Relaxed surfaces of Ir2InO6 (Cmmm)

Miller indices refer to the conventional cell with roughly a = 6.5 Å, b = 19.4 Å, c = 3.2 Å. A slab's termination, or an adsorbate's site, needn't be the most stable one. Unless it was free, the lattice is the bulk crystal's, which may come from another functional.

A (010) slab (4 In, 8 Ir and 24 O atoms, net moment 6.6 μB), relaxed in r2SCAN:
36
Lattice="3.1921 0 0 0 6.5104 0 0 0 33.0137" pbc="T T F"
O 1.596 0 7.118
O 0 1.932 8.161
O 0 4.579 8.161
Ir 0 0 8.274
In 1.596 3.255 8.332
O 1.596 0 9.533
O 1.596 3.255 10.42
Ir 1.596 0 11.507
O 0 1.258 11.533
O 0 5.253 11.533
Ir 0 3.255 11.594
O 1.596 3.255 12.762
O 1.596 0 13.482
Ir 0 0 14.704
O 0 1.898 14.794
O 0 4.612 14.794
In 1.596 3.255 14.939
O 1.596 0 15.91
O 1.596 3.255 17.103
In 1.596 0 18.075
O 0 1.357 18.22
O 0 5.154 18.22
Ir 0 3.255 18.31
O 1.596 3.255 19.532
O 1.596 0 20.251
Ir 0 0 21.419
O 0 1.998 21.481
Ir 1.596 3.255 21.507
O 0 4.513 21.481
O 1.596 0 22.594
O 1.596 3.255 23.481
In 1.596 0 24.682
Ir 0 3.255 24.74
O 0 1.324 24.853
O 0 5.187 24.853
O 1.596 3.255 25.896
